Relaxed structures: P3121 GeO2(01-11) on P3221 SiO2(01-11)

1 cell of GeO2(01-11) on 1 of SiO2(01-11), with [2-1-10] along [2-1-10]; the film is strained by −1.1% and −3.4% in the plane and +1.7% along its normal. The learned potential PET-MAD placed the film on the substrate, for up to three pairs of terminations. DFT then relaxed up to 6 Å on each side of the interface, with the rest of the substrate held and the rest of the film rigid, and the same atoms of each slab alone.

The interface (18 Ge, 72 O and 18 Si atoms), relaxed in r2SCAN+rVV10:
108
Lattice="4.874 0 0 2.437 6.8404 0 0 0 56" pbc="T T F"
O 3.545 5.478 7.566
O 1.808 3.472 8.365
Si 2.731 4.816 8.68
O 4.761 1.616 8.831
Si 1.31 2.265 9.251
O 2.303 0.99 9.379
Si 3.807 0.562 9.536
O 6.52 5.864 9.469
O 3.58 4.306 10.038
O 1.1 2.708 10.811
O 4.152 0.84 11.482
Si 3.594 4.703 11.57
O 4.586 5.973 11.853
Si 5.047 2.236 12.004
O 2.179 5.136 12.205
O 4.017 3.386 12.432
Si 6.034 6.329 12.424
O 1.107 1.922 13.259
O 5.981 6.646 14
Si 1.132 2.183 14.854
O 4.112 5.115 15.003
O 2.092 3.445 15.175
Si 5.047 6.402 15.29
O 4.529 2.519 15.405
O 1.675 0.849 15.577
Si 3.569 3.78 15.726
O 5.981 6.158 16.581
O 3.544 4.042 17.321
Si 6.006 6.419 18.176
O 1.675 2.51 18.324
O 4.529 0.84 18.497
Si 2.61 3.797 18.612
O 4.529 6.755 18.727
O 6.549 5.085 18.899
Si 1.132 1.176 19.047
O 3.544 3.553 19.902
O 1.107 1.437 20.643
Si 3.617 3.791 21.52
O 4.608 5.015 21.904
O 6.604 6.693 21.87
Si 5.11 1.157 21.961
O 4.167 2.444 22.214
O 2.17 4.124 22.158
Si 6.051 5.341 22.566
O 1.369 0.941 23.087
O 5.971 5.5 24.189
Si 1.258 1.267 24.656
O 4.586 1.6 24.91
O 2.156 2.575 24.998
O 4.085 6.802 25.5
Si 3.639 2.658 25.643
O 4.207 4.156 25.562
Si 5.072 5.524 25.557
O 5.888 5.737 26.939
O 3.5 2.047 27.138
O 3.07 4.559 28.182
O 0.989 2.554 28.34
Ge 2.683 2.894 28.402
Ge 6.627 5.642 28.509
O 0.233 0.088 29.215
Ge 5.035 1.755 29.664
O 5.658 4.885 29.771
O 3.407 2.323 29.868
O 0.893 2.192 31.171
O 3 0.206 31.425
Ge 5.233 5.318 31.409
O 3.556 4.875 31.589
Ge 1.964 1.328 32.241
O 6.006 4.698 32.864
O 2.99 2.47 33.033
Ge 2.796 4.207 33.015
O 0.948 0.425 33.333
O 3.385 4.75 34.566
Ge 0.359 0.966 34.884
O 5.427 2.704 34.866
O 3.569 0.475 35.036
Ge 4.38 3.829 35.68
O 1.131 0.342 36.326
O 5.427 4.954 36.495
Ge 5.233 6.692 36.477
O 3.385 2.909 36.794
O 3.385 0.394 38.027
Ge 2.796 3.451 38.346
O 2.99 5.188 38.327
O 1.132 2.96 38.497
Ge 6.817 6.314 39.142
O 3.568 2.826 39.787
Ge 5.233 2.336 39.938
O 0.553 0.598 39.956
O 5.822 5.393 40.256
O 5.822 2.878 41.489
O 2.99 0.832 41.789
Ge 5.233 5.935 41.807
O 3.569 5.444 41.959
Ge 1.919 1.936 42.595
O 3.062 3.06 43.264
Ge 2.837 4.752 43.372
O 6.012 5.348 43.38
O 0.944 1.068 43.731
O 3.511 5.274 44.885
O 5.821 3.399 45.226
Ge 5.332 1.689 45.32
Ge 5.15 4.963 45.352
O 3.623 1.507 45.458
O 1.241 0.862 46.604
O 5.776 5.877 46.612
Ge 2.969 0.808 46.995
O 3.563 1.386 48.422

The strained slab of P3121 GeO2(01-11) alone (18 Ge and 36 O atoms), relaxed in r2SCAN+rVV10:
54
Lattice="4.874 0 0 2.437 6.8404 0 0 0 35.84" pbc="T T F"
O 2.957 4.274 8.428
O 3.649 1.134 8.648
O 0.972 2.453 8.821
Ge 2.667 2.536 8.989
Ge 2.423 5.332 9.657
O 3.175 6.789 10.049
Ge 4.855 1.638 10.053
O 5.822 4.844 10.402
O 3.469 2.714 10.56
O 0.839 2.126 11.578
O 3.052 0.251 11.948
Ge 5.23 5.381 11.97
O 3.536 4.964 12.098
Ge 1.911 1.367 12.682
O 6.001 4.694 13.363
O 2.985 2.465 13.531
Ge 2.791 4.203 13.514
O 0.943 0.42 13.831
O 3.38 4.745 15.064
Ge 0.354 0.962 15.383
O 5.422 2.699 15.364
O 3.564 0.471 15.534
Ge 4.375 3.824 16.178
O 1.127 0.337 16.824
O 5.422 4.95 16.993
Ge 5.228 6.687 16.975
O 3.38 2.904 17.293
O 3.38 0.389 18.526
Ge 2.791 3.446 18.844
O 2.985 5.183 18.826
O 1.127 2.955 18.996
Ge 6.812 6.309 19.64
O 3.564 2.822 20.286
Ge 5.228 2.331 20.437
O 0.548 0.594 20.455
O 5.817 5.389 20.755
O 5.817 2.873 21.988
O 2.985 0.827 22.288
Ge 5.228 5.93 22.306
O 3.564 5.439 22.458
Ge 1.914 1.931 23.094
O 3.057 3.056 23.762
Ge 2.832 4.747 23.871
O 6.008 5.343 23.879
O 0.94 1.063 24.23
O 3.507 5.27 25.384
O 5.816 3.394 25.724
Ge 5.327 1.684 25.819
Ge 5.146 4.959 25.851
O 3.618 1.502 25.956
O 1.236 0.858 27.103
O 5.771 5.872 27.111
Ge 2.965 0.803 27.494
O 3.558 1.382 28.921
